Relaxed structures: P6322 CaTa4O11(10-12) on Fm-3m GeTe(110)

1 cell of CaTa4O11(10-12) on 4 of GeTe(110), with [1-210] along [001]; the film is strained by +3.1% and −4.2% in the plane and +0.8% along its normal. The learned potential PET-MAD placed the film on the substrate, for up to three pairs of terminations. DFT then relaxed up to 6 Å on each side of the interface, with the rest of the substrate held and the rest of the film rigid, and the same atoms of each slab alone.

The strained slab of P6322 CaTa4O11(10-12) alone (10 Ca, 110 O and 40 Ta atoms), relaxed in r2SCAN+rVV10:
160
Lattice="0 5.9447 0 -16.8142 0 0 0 0 33.6" pbc="T T F"
O -15.327 1.729 6.742
O -6.622 4.026 6.794
O -9.216 4.851 7.237
O -7.008 0.689 7.289
O -15.497 5.053 7.27
O -3.794 5.855 7.403
Ta -14.85 3.301 7.547
O -1.055 0.949 7.592
Ta -6.342 2.405 7.583
O -12.376 0.365 7.665
Ta -2.868 1.255 8.139
O -4.559 2.458 8.171
Ca -11.188 4.439 8.175
O -13.149 3.101 8.271
Ta -7.828 5.114 8.308
Ta -16.141 0.586 8.422
O -7.545 2.975 8.85
O -15.952 2.815 8.915
O -2.148 3.079 8.898
Ta -12.501 1.281 9.204
O -10.798 2.346 9.197
O -8.578 0.723 9.435
Ca -4.096 4.459 9.384
O -14.468 0.78 9.458
O -0.107 5.034 9.461
O -2.978 0.501 9.821
O -9.235 4.362 9.762
O -6.416 4.958 10.034
O -11.498 5.76 10.034
Ta -9.074 2.394 10.145
Ta -0.707 3.34 10.123
O -0.35 1.353 10.169
O -2.074 4.444 11.084
O -12.696 1.982 11.231
Ta -10.068 5.382 11.317
Ta -1.679 0.42 11.367
O -7.657 2.817 11.467
O -9.861 1.395 11.649
O -4.661 3.822 11.642
O -16.345 3.388 11.731
O -2.127 2.199 11.754
O -10.505 3.649 11.841
Ta -6.58 4.417 11.913
Ca -14.898 1.454 11.989
O -8.306 5.37 12.169
O -0.207 0.012 12.462
Ta -11.466 2.18 12.725
Ta -3.05 3.648 12.725
O -3.065 5.845 12.716
O -11.451 5.93 12.733
O -5.902 0.04 12.968
O -14.552 5.365 13.253
Ca -7.885 1.432 13.423
Ta -16.287 4.395 13.421
O -3.9 2.155 13.729
O -6.546 3.432 13.743
O -12.358 3.658 13.703
O -13.018 1.424 13.788
O -1.381 3.842 13.768
O -15.197 2.84 14.014
Ta -4.382 0.376 14.185
O -10.164 1.996 14.206
Ta -12.782 5.447 14.193
O -3.946 4.4 14.373
O -5.814 1.429 15.142
Ta -13.782 2.477 15.336
Ta -5.378 3.351 15.339
O -16.383 4.979 15.311
O -11.371 5.817 15.51
O -13.549 4.402 15.735
O -3.187 0.446 15.777
O -14.227 0.696 15.825
O -8.379 0.86 15.76
O -5.821 5.139 15.801
Ta -10.273 1.433 16.094
Ca -1.87 4.398 16.1
O -12.026 2.376 16.277
O -3.853 2.984 16.534
Ta -6.696 0.676 16.797
O -6.712 2.873 16.788
O -15.097 2.957 16.805
Ta -15.112 5.153 16.797
O -9.548 3.013 17.041
O -1.384 2.393 17.325
Ta -3.119 1.423 17.494
Ca -11.531 4.404 17.496
O -10.192 0.459 17.815
O -16.004 0.685 17.775
O -5.027 0.87 17.84
O -7.546 5.127 17.802
O -16.664 4.396 17.861
O -2.028 5.813 18.087
Ta -16.428 2.474 18.266
Ta -8.028 3.348 18.257
O -13.81 4.968 18.278
O -7.593 1.428 18.445
O -9.46 4.401 19.214
Ta -9.024 0.379 19.411
O -3.215 2.007 19.383
Ta -0.614 5.449 19.408
O -15.017 2.845 19.583
O -0.381 1.43 19.808
O -6.833 3.418 19.849
O -12.025 3.832 19.832
O -9.467 2.167 19.874
O -1.059 3.668 19.897
Ca -5.516 1.425 20.173
Ta -13.919 4.405 20.166
O -15.673 5.348 20.349
O -7.499 0.012 20.607
Ta -1.944 2.18 20.87
Ta -10.342 3.648 20.87
O -10.358 5.845 20.861
O -1.929 5.93 20.878
O -13.194 0.04 21.113
O -5.03 5.365 21.398
Ca -15.322 1.464 21.616
Ta -6.784 4.417 21.677
O -11.257 2.203 21.843
O -2.864 3.646 21.785
O -3.531 1.396 21.948
O -13.867 3.399 21.857
O -8.728 3.832 21.938
O -5.715 2.826 22.117
Ta -11.731 0.424 22.228
Ta -3.306 5.387 22.293
O -0.687 1.99 22.36
O -11.321 4.454 22.505
O -13.037 1.37 23.415
Ta -4.295 2.409 23.457
Ta -12.673 3.349 23.461
O -6.972 4.968 23.543
O -1.884 5.78 23.582
O -10.406 0.495 23.756
O -4.143 4.377 23.84
O -15.727 0.809 24.145
O -13.283 5.05 24.124
O -4.802 0.735 24.159
Ca -9.275 4.46 24.203
Ta -0.885 1.301 24.398
O -2.579 2.369 24.406
O -14.201 2.826 24.71
O -5.834 2.986 24.731
O -11.231 3.077 24.68
Ta -14.063 0.587 25.173
Ta -5.558 5.133 25.281
Ta -10.525 1.246 25.44
O -0.246 3.139 25.365
Ca -2.201 4.465 25.433
O -8.85 2.467 25.473
O -1.014 0.394 25.94
O -12.329 0.95 26.002
Ta -7.05 2.423 25.991
Ta -15.344 3.311 26.045
O -9.588 5.851 26.172
O -6.39 0.709 26.304
O -14.721 5.068 26.343
O -4.179 4.871 26.366
O -6.769 4.057 26.766
O -14.878 1.736 26.856
